Relaxed structures from a DFT study of these cases:
- tricarbonyl(2,3-dimethylbutadiene)ruthenium adsorbed on amorphous MoO3 with 4.1 OH per nm² (a model of molybdenum's native oxide)
- the reaction O-H* + Ru(dmbd)(CO)3 → O-Ru(CO)3(dmbd·H)* (Ru(dmbd)(CO)3 = tricarbonyl(2,3-dimethylbutadiene)ruthenium) on amorphous MoO3 with 4.1 OH per nm² (a model of molybdenum's native oxide)
- the reaction Ru(dmbd)(CO)3 → Ru(dmbd)(CO)2* + CO (Ru(dmbd)(CO)3 = tricarbonyl(2,3-dimethylbutadiene)ruthenium) on amorphous MoO3 with 4.1 OH per nm² (a model of molybdenum's native oxide)
- the reaction Ru(dmbd)(CO)3 → C9H9O3Ru* + H* (by C-H scission; Ru(dmbd)(CO)3 = tricarbonyl(2,3-dimethylbutadiene)ruthenium) on amorphous MoO3 with 4.1 OH per nm² (a model of molybdenum's native oxide)

They can include metastable forms and reference structures, such as a clean host or a free molecule. Learned potentials proposed many of the starting structures, and made any amorphous part.

A slab (C8H16Mo24O77Ru), relaxed in r2SCAN+rVV10 with the first 43 atoms held:
126
Lattice="13 0 0 -6.5 11.2583 0 0 0 35" pbc="T T F"
O -2.151 4.494 6
O -0.95 9.185 7.228
O 8.567 1.091 7.396
Mo -2.117 4.834 7.626
O -1.539 6.527 7.747
O 6.435 5.624 7.984
O 9.152 5.327 8.115
O -0.499 4.087 8.322
O 10.257 3.019 8.429
O 5.813 8.746 8.506
O 2.169 2.164 8.592
O 3.189 4.625 8.637
Mo -1.074 8.255 8.609
O 0.763 7.199 8.722
Mo 8.963 1.84 8.828
O 2.924 8.847 8.979
O 7.749 3.328 9.081
Mo 7.602 5.463 9.164
O -2.623 8.65 9.317
O 4.824 2.537 9.488
Mo 2.947 3.269 9.6
O 0.022 9.267 9.84
O 9.829 0.616 9.915
O -0.38 1.605 9.936
O 7.693 7.056 9.885
Mo 1.635 8.255 9.87
Mo -0.291 3.282 9.985
O -5.095 9.765 10.029
O 7.378 1.193 10.089
Mo 6.277 8.704 10.109
O -2.503 11.09 10.23
Mo 6.331 2.698 10.397
O 1.331 3.843 10.587
O 6.424 4.612 10.554
O -1.199 6.78 10.633
O 5.244 7.024 10.683
O 5.21 9.742 10.908
Mo -3.538 9.984 10.949
O 9.081 5.018 10.977
O -1.529 3.874 11.064
O 2.178 7.141 11.236
O 3.85 4.557 11.278
O 2.118 9.838 11.312
O 3.046 2.05 11.444
Mo 9.034 0.25 11.629
O 9.093 2.452 11.687
Mo 4.91 5.761 11.889
O -2.719 8.582 11.972
O 5.973 2.441 12.054
Mo 9.688 4.035 12.266
Mo -1.512 7.233 12.259
O 7.116 8.289 12.389
O -4.083 10.895 12.351
O 10.337 0.195 12.67
O 7.567 0.54 12.847
O 0.157 7.74 12.762
O -2.142 5.745 12.939
O 0.848 1.988 13.002
Mo 2.771 1.692 13.125
O 6.09 5.128 13.122
O 3.908 6.684 13.073
Mo 1.964 7.111 13.201
O 11.098 3.079 13.499
O 4.535 0.749 13.616
O 8.593 4.379 13.602
O 3.292 3.111 13.865
O 1.504 5.652 13.913
Mo 6.291 1.156 13.997
Mo 7.09 8.389 14.127
Mo -0.514 2.24 14.232
O -1.879 8.037 14.43
O 2.218 8.292 14.416
O 6.575 2.81 14.647
O 5.667 9.255 14.722
Mo 6.89 4.724 14.848
O -4.491 9.178 14.784
O 11.992 0.723 14.947
O 2.153 0.785 14.932
O 7.223 6.733 14.854
H -2.241 10.759 14.926
H 2.859 9.557 15.041
O 6.563 0.183 15.335
O 3.326 10.35 15.441
O 0.106 3.239 15.466
H -0.786 4.692 15.791
O -2.454 10.402 15.814
H 2.44 4.232 15.881
H 8.586 6.856 15.938
O 5.573 4.874 15.99
O -1.506 5.323 16.014
Mo -2.422 8.388 16.029
H 2.066 6.514 16.143
O 8.192 4.584 16.216
Mo 4.903 10.417 16.337
O -3.553 6.873 16.413
Mo -4.361 11.063 16.425
O 10.385 2.894 16.69
O -6.076 10.641 16.664
Mo 9.987 4.566 16.83
C 2.633 4.099 16.938
O -1.111 8.137 17.03
H 10.8 1.454 17.202
C 2.321 6.591 17.194
H 2.411 3.116 17.332
H 3.114 7.33 17.321
O 4.864 9.067 17.338
O -3.769 9.335 17.4
O 11.01 0.511 17.491
O 2.479 0.911 17.647
Ru 4.764 4.351 17.747
C 2.667 5.246 17.746
H 1.438 6.972 17.718
C 5.203 2.498 17.775
H -4.453 8.795 17.81
O 5.472 1.4 17.928
O 9.993 4.908 18.478
C 6.274 4.818 18.793
C 3.215 5.122 19.077
H 2.976 2.954 19.244
H 3.75 7.197 19.406
C 3.577 3.815 19.51
O 7.11 5.1 19.523
C 3.411 6.321 19.956
H 2.456 6.577 20.427
H 4.089 3.734 20.462
H 4.123 6.104 20.751

A slab (C8H16Mo24O77Ru), relaxed in r2SCAN+rVV10 with the first 43 atoms held:
126
Lattice="13 0 0 -6.5 11.2583 0 0 0 35" pbc="T T F"
O -2.15 4.494 6
O -0.95 9.185 7.229
O 8.567 1.091 7.396
Mo -2.117 4.834 7.626
O -1.539 6.527 7.747
O 6.435 5.624 7.984
O 9.152 5.327 8.115
O -0.499 4.086 8.322
O 10.257 3.019 8.43
O 5.812 8.746 8.506
O 2.169 2.164 8.592
O 3.189 4.625 8.637
Mo -1.074 8.255 8.609
O 0.763 7.199 8.722
Mo 8.962 1.84 8.828
O 2.924 8.847 8.979
O 7.749 3.328 9.081
Mo 7.602 5.463 9.164
O -2.623 8.65 9.317
O 4.824 2.537 9.488
Mo 2.947 3.269 9.6
O 0.022 9.267 9.84
O 9.829 0.616 9.915
O -0.38 1.605 9.937
O 7.693 7.056 9.885
Mo 1.635 8.255 9.87
Mo -0.29 3.282 9.985
O -5.095 9.765 10.029
O 7.378 1.193 10.089
Mo 6.277 8.704 10.109
O -2.503 11.09 10.23
Mo 6.331 2.698 10.397
O 1.331 3.843 10.587
O 6.424 4.612 10.554
O -1.199 6.78 10.633
O 5.244 7.024 10.683
O 5.21 9.742 10.908
Mo -3.538 9.984 10.949
O 9.081 5.018 10.977
O -1.529 3.874 11.064
O 2.178 7.141 11.236
O 3.85 4.557 11.278
O 2.118 9.838 11.312
O 3.049 2.064 11.469
Mo 9.031 0.248 11.626
O 9.111 2.459 11.688
Mo 4.899 5.767 11.891
O -2.709 8.587 11.978
O 5.98 2.436 12.054
Mo 9.692 4.041 12.266
Mo -1.507 7.235 12.258
O 7.173 8.282 12.342
O -4.085 10.897 12.348
O 10.346 0.199 12.653
O 0.16 7.758 12.753
O 7.579 0.544 12.859
O -2.142 5.746 12.939
O 0.843 1.977 13.011
Mo 2.772 1.687 13.145
O 6.09 5.142 13.099
O 3.884 6.668 13.088
Mo 1.939 7.045 13.199
O 11.104 3.087 13.523
O 4.538 0.75 13.618
O 8.578 4.378 13.59
O 1.427 5.539 13.753
O 3.265 3.099 13.919
Mo 6.291 1.155 14.002
Mo 7.133 8.365 14.079
Mo -0.516 2.22 14.24
O -1.859 8.017 14.447
O 2.161 8.118 14.526
O 5.686 9.194 14.649
O 6.544 2.799 14.661
O -4.474 9.186 14.741
Mo 6.88 4.737 14.838
O 7.317 6.71 14.821
O 11.972 0.689 14.917
O 2.149 0.751 14.934
H 2.843 9.455 15.003
H -2.224 10.72 14.954
O 6.552 0.163 15.333
O 3.322 10.279 15.317
O 0.119 3.179 15.5
O -2.452 10.367 15.837
H -0.803 4.585 15.892
O 5.577 5.001 15.948
H 8.633 6.809 15.903
H 1.87 5.019 16.026
O -1.497 5.237 16.136
Mo -2.402 8.349 16.052
O 8.211 4.516 16.204
Mo 4.876 10.355 16.26
O -3.519 6.826 16.407
Mo -4.387 11.002 16.411
H 2.388 6.646 16.515
O 6.889 10.576 16.626
O 10.373 2.829 16.806
H 3.096 3.247 16.87
Mo 9.952 4.501 16.898
C 1.984 5.696 16.868
O -1.091 8.099 17.055
H 10.746 1.376 17.206
O 4.806 8.972 17.217
H 0.985 5.916 17.263
O 10.944 0.409 17.439
O -3.796 9.267 17.373
O 2.445 0.824 17.653
C 3.29 3.76 17.804
H -4.474 8.71 17.776
C 2.81 5.07 17.942
Ru 5.063 5.219 17.925
C 6.347 6.567 18.26
H 2.767 7.822 18.269
O 9.854 4.878 18.54
O 7.13 7.366 18.516
C 6.177 3.83 18.604
H 3.482 3.116 18.651
C 3.297 5.869 19.049
O 6.788 3.011 19.107
C 2.892 7.3 19.214
H 1.928 7.326 19.735
H 3.615 7.843 19.821
C 4.213 5.253 19.945
H 4.083 4.224 20.253
H 4.679 5.889 20.688

A slab (C9H16Mo24O78Ru, net moment 0.6 μB), relaxed in r2SCAN+rVV10 with the first 43 atoms held:
128
Lattice="13 0 0 -6.5 11.2583 0 0 0 35" pbc="T T F"
O -2.15 4.494 6
O -0.95 9.185 7.228
O 8.567 1.091 7.396
Mo -2.117 4.834 7.626
O -1.539 6.527 7.747
O 6.435 5.624 7.984
O 9.152 5.327 8.115
O -0.499 4.086 8.322
O 10.257 3.019 8.43
O 5.812 8.746 8.506
O 2.169 2.164 8.592
O 3.189 4.625 8.637
Mo -1.074 8.255 8.609
O 0.763 7.199 8.722
Mo 8.962 1.84 8.828
O 2.924 8.847 8.979
O 7.749 3.328 9.081
Mo 7.602 5.463 9.164
O -2.623 8.65 9.317
O 4.824 2.537 9.488
Mo 2.947 3.269 9.6
O 0.022 9.267 9.84
O 9.829 0.616 9.915
O -0.38 1.605 9.936
O 7.693 7.056 9.885
Mo 1.635 8.255 9.87
Mo -0.29 3.282 9.985
O -5.095 9.765 10.029
O 7.378 1.193 10.089
Mo 6.277 8.704 10.109
O -2.503 11.09 10.23
Mo 6.331 2.698 10.397
O 1.331 3.843 10.587
O 6.424 4.612 10.554
O -1.199 6.78 10.633
O 5.244 7.024 10.683
O 5.21 9.742 10.908
Mo -3.538 9.984 10.949
O 9.081 5.018 10.977
O -1.529 3.874 11.064
O 2.178 7.141 11.236
O 3.85 4.557 11.278
O 2.118 9.838 11.312
O 3.036 2.051 11.439
Mo 9.028 0.25 11.623
O 9.081 2.45 11.701
Mo 4.91 5.76 11.888
O -2.717 8.586 11.971
O 5.969 2.44 12.055
Mo 9.674 4.039 12.276
Mo -1.507 7.234 12.257
O -4.089 10.899 12.348
O 7.096 8.265 12.387
O 10.323 0.195 12.674
O 7.539 0.512 12.836
O 0.159 7.743 12.767
O -2.135 5.747 12.935
O 0.842 2.033 13.006
Mo 2.748 1.701 13.121
O 6.109 5.118 13.108
O 3.915 6.675 13.076
Mo 1.957 7.08 13.215
O 11.095 3.096 13.509
O 4.544 0.738 13.598
O 8.605 4.395 13.608
O 3.312 3.097 13.865
O 1.482 5.602 13.86
Mo 6.279 1.153 13.976
Mo 7.045 8.374 14.12
Mo -0.52 2.27 14.248
O -1.892 8.02 14.421
O 2.205 8.218 14.474
O 6.592 2.81 14.638
O 5.646 9.283 14.683
O -4.521 9.135 14.767
O 11.968 0.747 14.945
O 2.137 0.768 14.891
Mo 6.75 4.731 14.907
O 7.14 6.715 14.882
H -2.264 10.732 14.884
H 2.837 9.521 15.079
O 6.55 0.169 15.311
O 3.292 10.343 15.432
O 0.077 3.26 15.495
H -0.818 4.723 15.838
O 5.348 4.872 15.789
O -2.48 10.378 15.773
H 8.498 6.862 15.913
O -1.56 5.345 16.014
Mo -2.473 8.37 16.004
O 8.065 4.593 16.215
Mo 4.88 10.441 16.318
O -3.626 6.854 16.363
Mo -4.375 11.076 16.406
O 10.286 2.946 16.676
O -6.095 10.686 16.655
Mo 9.911 4.621 16.8
O -1.185 8.117 17.031
H 10.752 1.452 17.203
H 8.198 0.431 17.326
O 4.881 9.09 17.302
O -3.805 9.336 17.375
O 10.963 0.519 17.493
H 7.986 2.233 17.484
O 2.522 0.922 17.602
H -4.493 8.822 17.812
C 7.799 1.254 17.907
H -1.47 11.072 17.911
H 0.043 10.198 18.097
O 9.888 4.961 18.446
C -0.597 10.949 18.558
C 6.614 1.003 18.659
H 7.443 3.643 18.753
H -0.948 10.574 19.518
C 6.19 2.035 19.56
C 7.007 3.202 19.64
H 4.089 2.111 19.841
C 10 2.229 19.94
O 11.052 2.667 19.868
Ru 8.275 1.414 20.082
O 2.916 9.841 20.12
C 2.484 10.9 20.14
C 4.981 1.874 20.43
H 6.773 3.914 20.422
H 4.861 0.861 20.81
H 5.017 2.565 21.272
C 8.132 1.593 21.978
O 8.03 1.724 23.111

A slab (C9H16Mo24O78Ru), relaxed in r2SCAN+rVV10 with the first 43 atoms held:
128
Lattice="13 0 0 -6.5 11.2583 0 0 0 35" pbc="T T F"
O -2.15 4.494 6
O -0.95 9.185 7.228
O 8.567 1.091 7.396
Mo -2.117 4.834 7.626
O -1.539 6.527 7.747
O 6.435 5.624 7.984
O 9.152 5.327 8.115
O -0.499 4.086 8.322
O 10.257 3.019 8.43
O 5.812 8.746 8.506
O 2.169 2.164 8.592
O 3.189 4.625 8.637
Mo -1.074 8.255 8.609
O 0.763 7.199 8.722
Mo 8.962 1.84 8.828
O 2.924 8.847 8.979
O 7.749 3.328 9.081
Mo 7.602 5.463 9.164
O -2.623 8.65 9.317
O 4.824 2.537 9.488
Mo 2.947 3.269 9.6
O 0.022 9.267 9.84
O 9.829 0.616 9.915
O -0.38 1.605 9.936
O 7.693 7.056 9.885
Mo 1.635 8.255 9.87
Mo -0.29 3.282 9.985
O -5.095 9.765 10.029
O 7.378 1.193 10.089
Mo 6.277 8.704 10.109
O -2.503 11.09 10.23
Mo 6.331 2.698 10.397
O 1.331 3.843 10.587
O 6.424 4.612 10.554
O -1.199 6.78 10.633
O 5.244 7.024 10.683
O 5.21 9.742 10.908
Mo -3.538 9.984 10.949
O 9.081 5.018 10.977
O -1.529 3.874 11.064
O 2.178 7.141 11.236
O 3.85 4.557 11.278
O 2.118 9.838 11.312
O 3.014 2.051 11.455
Mo 9.018 0.253 11.623
O 9.062 2.456 11.707
Mo 4.907 5.762 11.884
O -2.696 8.599 11.975
O 5.964 2.447 12.055
Mo 9.673 4.041 12.28
Mo -1.501 7.236 12.257
O 7.23 8.261 12.297
O -4.085 10.898 12.353
O 10.314 0.206 12.671
O 7.523 0.514 12.841
O 0.167 7.739 12.764
O -2.133 5.754 12.941
O 0.811 2.001 13.046
Mo 2.714 1.692 13.135
O 6.133 5.129 13.082
O 3.916 6.662 13.076
Mo 1.948 7.049 13.214
O 11.092 3.072 13.49
O 4.555 0.75 13.615
O 8.626 4.411 13.626
O 1.469 5.559 13.831
O 3.285 3.084 13.883
Mo 6.277 1.19 13.977
Mo 7.12 8.408 14.029
Mo -0.556 2.25 14.29
O -1.852 8.038 14.433
O 5.727 9.356 14.448
O 2.194 8.156 14.495
O 6.568 2.876 14.618
O 7.12 6.75 14.824
O -4.458 9.134 14.766
O 2.137 0.748 14.905
Mo 6.722 4.778 14.9
H -2.24 10.762 14.939
O 11.939 0.744 15.035
H 2.851 9.527 15.006
O 6.571 0.261 15.343
O 3.267 10.352 15.377
O 0.052 3.276 15.501
O 5.296 4.942 15.739
H -0.805 4.776 15.808
O -2.451 10.4 15.825
H 8.489 6.903 15.881
O -1.532 5.407 16.007
Mo -2.46 8.396 16.003
O 7.977 4.683 16.217
O -3.634 6.863 16.327
Mo 4.866 10.346 16.28
O 10.183 3.028 16.381
Mo -4.385 11.059 16.424
Mo 9.899 4.672 16.707
O -6.094 10.638 16.666
O 4.954 8.79 16.927
O -1.196 8.134 17.059
H 8.975 1.368 17.424
O -3.816 9.316 17.388
H 1.682 11.051 17.526
O 2.473 0.912 17.625
O 10.923 0.045 17.679
H -4.533 8.783 17.747
H 7.271 1.246 17.875
C 8.257 0.779 17.985
O 9.938 4.812 18.389
H 10.658 2.185 18.486
C 8.541 0.696 19.465
C 10.532 2.14 19.561
O 3.284 8.258 19.554
C 3.671 9.326 19.601
H 0.623 10.364 19.666
C 6.135 11.011 19.838
Ru 4.201 11.189 19.769
O -5.739 10.877 19.927
C 9.319 1.694 20.133
H 11.141 2.825 20.134
C 7.425 0.003 20.209
H 6.545 0.653 20.259
H 1.187 10.969 21.225
H 8.282 3.023 21.38
C 8.963 2.176 21.512
C 4.117 11.029 21.613
H 8.446 1.439 22.122
H 9.837 2.539 22.05
O 4.089 10.897 22.751

A slab (C9H16Mo24O78Ru), relaxed in r2SCAN+rVV10 with the first 43 atoms held:
128
Lattice="13 0 0 -6.5 11.2583 0 0 0 35" pbc="T T F"
O -2.15 4.494 6
O -0.95 9.185 7.228
O 8.567 1.091 7.396
Mo -2.117 4.834 7.626
O -1.539 6.527 7.747
O 6.435 5.624 7.984
O 9.152 5.327 8.115
O -0.499 4.086 8.322
O 10.257 3.019 8.43
O 5.812 8.746 8.506
O 2.169 2.164 8.592
O 3.189 4.625 8.637
Mo -1.074 8.255 8.609
O 0.763 7.199 8.722
Mo 8.962 1.84 8.828
O 2.924 8.847 8.979
O 7.749 3.328 9.081
Mo 7.602 5.463 9.164
O -2.623 8.65 9.317
O 4.824 2.537 9.488
Mo 2.947 3.269 9.6
O 0.022 9.267 9.84
O 9.829 0.616 9.915
O -0.38 1.605 9.936
O 7.693 7.056 9.885
Mo 1.635 8.255 9.87
Mo -0.29 3.282 9.985
O -5.095 9.765 10.029
O 7.378 1.193 10.089
Mo 6.277 8.704 10.109
O -2.503 11.09 10.23
Mo 6.331 2.698 10.397
O 1.331 3.843 10.587
O 6.424 4.612 10.554
O -1.199 6.78 10.633
O 5.244 7.024 10.683
O 5.21 9.742 10.908
Mo -3.538 9.984 10.949
O 9.081 5.018 10.977
O -1.529 3.874 11.064
O 2.178 7.141 11.236
O 3.85 4.557 11.278
O 2.118 9.838 11.312
O 3.023 2.059 11.435
Mo 9.018 0.253 11.627
O 9.088 2.46 11.726
Mo 4.923 5.747 11.885
O -2.674 8.62 12.01
O 5.995 2.422 12.052
Mo -1.476 7.256 12.249
Mo 9.677 4.051 12.287
O -4.119 10.884 12.34
O 7.177 8.252 12.373
O 10.339 0.199 12.642
O 0.189 7.731 12.765
O 7.58 0.509 12.914
O 0.817 1.955 12.998
O -2.145 5.81 12.985
Mo 2.77 1.695 13.117
O 6.08 5.103 13.1
O 3.908 6.673 13.096
Mo 1.988 6.995 13.198
O 4.515 0.804 13.495
O 11.151 3.151 13.501
O 8.626 4.398 13.639
O 1.448 5.479 13.699
O 3.215 3.125 13.877
Mo 6.237 1.137 13.973
Mo 7.13 8.322 14.103
Mo -0.519 2.227 14.217
O -1.709 8.17 14.526
O 6.525 2.756 14.636
O 2.139 8.04 14.567
O 5.796 9.28 14.739
O 11.913 0.686 14.827
O -4.304 8.888 14.807
O 2.188 0.734 14.919
Mo 6.705 4.72 14.936
O 7.149 6.666 14.854
H 2.879 9.328 15.024
O 6.306 0.102 15.349
O 3.34 10.166 15.342
O 0.159 3.102 15.531
H 8.68 6.606 15.639
H -1.603 10.891 15.84
O 5.356 4.879 15.891
H 0.821 5.474 15.915
Mo -2.636 8.46 15.928
H -0.185 6.91 15.968
O -3.447 6.624 16.097
O -2.447 10.431 16.126
H -0.71 4.234 16.154
O 8.064 4.479 16.328
Mo 4.879 10.467 16.261
O 10.414 3.037 16.402
O -1.093 5.11 16.454
C 0.051 5.994 16.495
Mo -4.382 11.176 16.498
H 0.662 8.692 16.642
O -6.131 10.851 16.664
Mo 9.806 4.622 16.817
H 10.67 1.543 16.956
O 10.824 0.607 17.298
O -1.562 8.063 17.255
O 4.917 9.194 17.362
O -4.092 9.31 17.38
C 1.247 8.545 17.539
H -4.934 8.875 17.558
O 2.473 1.077 17.655
H 1.931 9.353 17.771
C 0.623 6.188 17.88
C 1.567 7.257 18.028
H 1.575 4.268 18.088
H 3.577 6.691 18.103
O 9.798 4.736 18.493
H -0.101 4.314 18.621
C 0.829 4.883 18.605
C 2.834 7.076 18.81
Ru -0.384 7.963 18.953
H 3.215 8.023 19.189
C -0.959 9.786 19.302
O -1.277 10.863 19.465
H 1.151 5.02 19.635
H 2.756 6.357 19.621
C -1.812 7.077 19.933
C 0.626 7.932 20.515
O -2.612 6.634 20.607
O 1.216 7.925 21.495

A slab (C9H16Mo24O78Ru), relaxed in r2SCAN+rVV10 with the first 43 atoms held:
128
Lattice="13 0 0 -6.5 11.2583 0 0 0 35" pbc="T T F"
O -2.15 4.494 6
O -0.95 9.185 7.228
O 8.567 1.091 7.396
Mo -2.117 4.834 7.626
O -1.539 6.527 7.747
O 6.435 5.624 7.984
O 9.152 5.327 8.115
O -0.499 4.086 8.322
O 10.257 3.019 8.43
O 5.812 8.746 8.506
O 2.169 2.164 8.592
O 3.189 4.625 8.637
Mo -1.074 8.255 8.609
O 0.763 7.199 8.722
Mo 8.962 1.84 8.828
O 2.924 8.847 8.979
O 7.749 3.328 9.081
Mo 7.602 5.463 9.164
O -2.623 8.65 9.317
O 4.824 2.537 9.488
Mo 2.947 3.269 9.6
O 0.022 9.267 9.84
O 9.829 0.616 9.915
O -0.38 1.605 9.936
O 7.693 7.056 9.885
Mo 1.635 8.255 9.87
Mo -0.29 3.282 9.985
O -5.095 9.765 10.029
O 7.378 1.193 10.089
Mo 6.277 8.704 10.109
O -2.503 11.09 10.23
Mo 6.331 2.698 10.397
O 1.331 3.843 10.587
O 6.424 4.612 10.554
O -1.199 6.78 10.633
O 5.244 7.024 10.683
O 5.21 9.742 10.908
Mo -3.538 9.984 10.949
O 9.081 5.018 10.977
O -1.529 3.874 11.064
O 2.178 7.141 11.236
O 3.85 4.557 11.278
O 2.118 9.838 11.312
O 3.031 2.056 11.435
Mo 9.022 0.252 11.622
O 9.098 2.452 11.715
Mo 4.914 5.755 11.887
O -2.714 8.583 11.973
O 6.001 2.438 12.056
Mo 9.681 4.046 12.281
Mo -1.496 7.244 12.261
O -4.105 10.891 12.342
O 7.153 8.254 12.369
O 10.334 0.191 12.647
O 0.185 7.724 12.757
O 7.569 0.508 12.895
O 0.837 1.966 13.003
O -2.136 5.764 12.955
Mo 2.778 1.697 13.118
O 6.1 5.113 13.082
O 3.902 6.663 13.088
Mo 1.957 6.996 13.196
O 4.546 0.799 13.499
O 11.15 3.122 13.505
O 8.623 4.378 13.633
O 1.446 5.476 13.717
O 3.257 3.125 13.862
Mo 6.253 1.136 13.979
Mo 7.176 8.327 14.101
Mo -0.519 2.197 14.216
O -1.793 8.111 14.423
O 2.158 8.037 14.557
O 6.538 2.759 14.655
O -4.335 9.055 14.714
O 5.786 9.208 14.725
O 11.922 0.645 14.794
O 7.26 6.67 14.84
O 2.241 0.758 14.918
Mo 6.712 4.719 14.913
H 2.911 9.319 15.038
O 6.383 0.121 15.352
O 3.372 10.148 15.37
H 8.804 6.48 15.529
O 0.136 3.04 15.562
O 5.325 4.944 15.796
Mo -2.598 8.4 15.93
H -1.573 10.875 15.894
H 0.809 5.393 15.978
O -3.327 6.456 15.987
H -0.236 6.805 16.014
O -2.404 10.397 16.135
H -0.691 4.134 16.262
O 8.033 4.468 16.324
Mo 4.93 10.424 16.267
O 10.361 2.975 16.399
Mo -4.33 11.114 16.453
O -1.078 4.998 16.59
C 0.044 5.915 16.562
H 0.627 8.627 16.604
O -6.092 10.792 16.59
Mo 9.797 4.566 16.817
H 10.71 1.485 16.98
O 10.902 0.563 17.324
O -1.581 7.977 17.307
O -4.097 9.22 17.304
O 4.971 9.146 17.361
C 1.241 8.518 17.489
H -4.943 8.79 17.472
O 2.492 0.972 17.659
H 1.925 9.337 17.67
C 0.646 6.168 17.926
C 1.582 7.249 18.014
H 3.601 6.701 18.074
H 1.619 4.263 18.187
O 9.769 4.692 18.491
C 0.879 4.893 18.695
H -0.046 4.319 18.754
C 2.866 7.106 18.777
Ru -0.342 7.976 18.962
H 3.245 8.068 19.116
C -0.936 9.8 19.258
O -1.27 10.878 19.384
H 2.807 6.418 19.617
H 1.224 5.073 19.711
C -1.739 7.077 19.972
C 0.699 8.012 20.505
O -2.53 6.602 20.635
O 1.308 8.054 21.473

A slab (C9H16Mo24O78Ru), relaxed in r2SCAN+rVV10 with the first 43 atoms held:
128
Lattice="13 0 0 -6.5 11.2583 0 0 0 35" pbc="T T F"
O -2.15 4.494 6
O -0.95 9.185 7.228
O 8.567 1.091 7.396
Mo -2.117 4.834 7.626
O -1.539 6.527 7.747
O 6.435 5.624 7.984
O 9.152 5.327 8.115
O -0.499 4.086 8.322
O 10.257 3.019 8.43
O 5.812 8.746 8.506
O 2.169 2.164 8.592
O 3.189 4.625 8.637
Mo -1.074 8.255 8.609
O 0.763 7.199 8.722
Mo 8.962 1.84 8.828
O 2.924 8.847 8.979
O 7.749 3.328 9.081
Mo 7.602 5.463 9.164
O -2.623 8.65 9.317
O 4.824 2.537 9.488
Mo 2.947 3.269 9.6
O 0.022 9.267 9.84
O 9.829 0.616 9.915
O -0.38 1.605 9.936
O 7.693 7.056 9.885
Mo 1.635 8.255 9.87
Mo -0.29 3.282 9.985
O -5.095 9.765 10.029
O 7.378 1.193 10.089
Mo 6.277 8.704 10.109
O -2.503 11.09 10.23
Mo 6.331 2.698 10.397
O 1.331 3.843 10.587
O 6.424 4.612 10.554
O -1.199 6.78 10.633
O 5.244 7.024 10.683
O 5.21 9.742 10.908
Mo -3.538 9.984 10.949
O 9.081 5.018 10.977
O -1.529 3.874 11.064
O 2.178 7.141 11.236
O 3.85 4.557 11.278
O 2.118 9.838 11.312
O 3.05 2.054 11.448
Mo 9.033 0.251 11.624
O 9.094 2.445 11.662
Mo 4.91 5.76 11.891
O -2.729 8.575 11.967
O 5.963 2.444 12.053
Mo 9.69 4.024 12.252
Mo -1.517 7.232 12.258
O -4.086 10.895 12.349
O 7.069 8.264 12.405
O 10.333 0.201 12.669
O 7.552 0.543 12.825
O 0.155 7.736 12.766
O -2.151 5.75 12.944
O 0.84 2.004 12.965
Mo 2.758 1.694 13.127
O 3.905 6.68 13.067
O 6.067 5.115 13.155
Mo 1.948 7.083 13.207
O 11.085 3.08 13.484
O 4.534 0.742 13.616
O 8.585 4.352 13.579
O 3.281 3.103 13.88
O 1.49 5.6 13.864
Mo 6.286 1.139 13.989
Mo 7.055 8.366 14.143
Mo -0.52 2.238 14.197
O -1.874 8.065 14.418
O 2.206 8.216 14.467
O 6.595 2.795 14.638
O 5.63 9.219 14.747
Mo 6.924 4.69 14.85
O -4.525 9.174 14.765
O 11.983 0.719 14.9
O 2.118 0.776 14.903
O 7.22 6.71 14.872
H -2.267 10.783 14.899
H 2.829 9.55 15.046
O 6.6 0.15 15.307
O 0.089 3.229 15.439
O 3.293 10.368 15.385
H -0.719 4.721 15.78
O -2.475 10.423 15.789
H 8.595 6.858 15.922
H 2.21 4.586 16.044
O 5.654 4.892 16.035
O -1.413 5.373 16.032
Mo -2.421 8.418 16.016
O 8.231 4.591 16.153
Mo 4.856 10.453 16.312
H 3.134 6.71 16.371
O -3.526 6.859 16.366
Mo -4.402 11.053 16.405
O -6.119 10.644 16.645
O 10.413 2.976 16.652
Mo 10.052 4.648 16.807
H 2.801 3.249 17.046
O -1.11 8.179 17.015
H 10.791 1.516 17.146
C 2.317 4.226 17.065
O 10.97 0.574 17.439
C 3.359 6.504 17.411
O 4.769 9.159 17.37
O -3.79 9.332 17.357
H 1.313 4.072 17.471
O 2.444 0.899 17.623
C 5.416 1.338 17.711
H -4.468 8.799 17.801
C 3.033 5.224 17.912
Ru 5.273 5.417 17.929
H 3.396 7.373 18.05
C 6.415 6.889 18.164
O 5.621 0.547 18.485
O 10.039 4.973 18.456
O 7.114 7.75 18.483
C 6.537 4.243 18.711
H 3.229 2.725 19.076
C 3.57 4.863 19.196
O 7.263 3.544 19.258
C 3.335 3.519 19.811
C 4.367 5.858 19.853
H 4.06 6.897 19.857
H 2.407 3.552 20.392
H 4.14 3.262 20.501
H 4.886 5.548 20.753
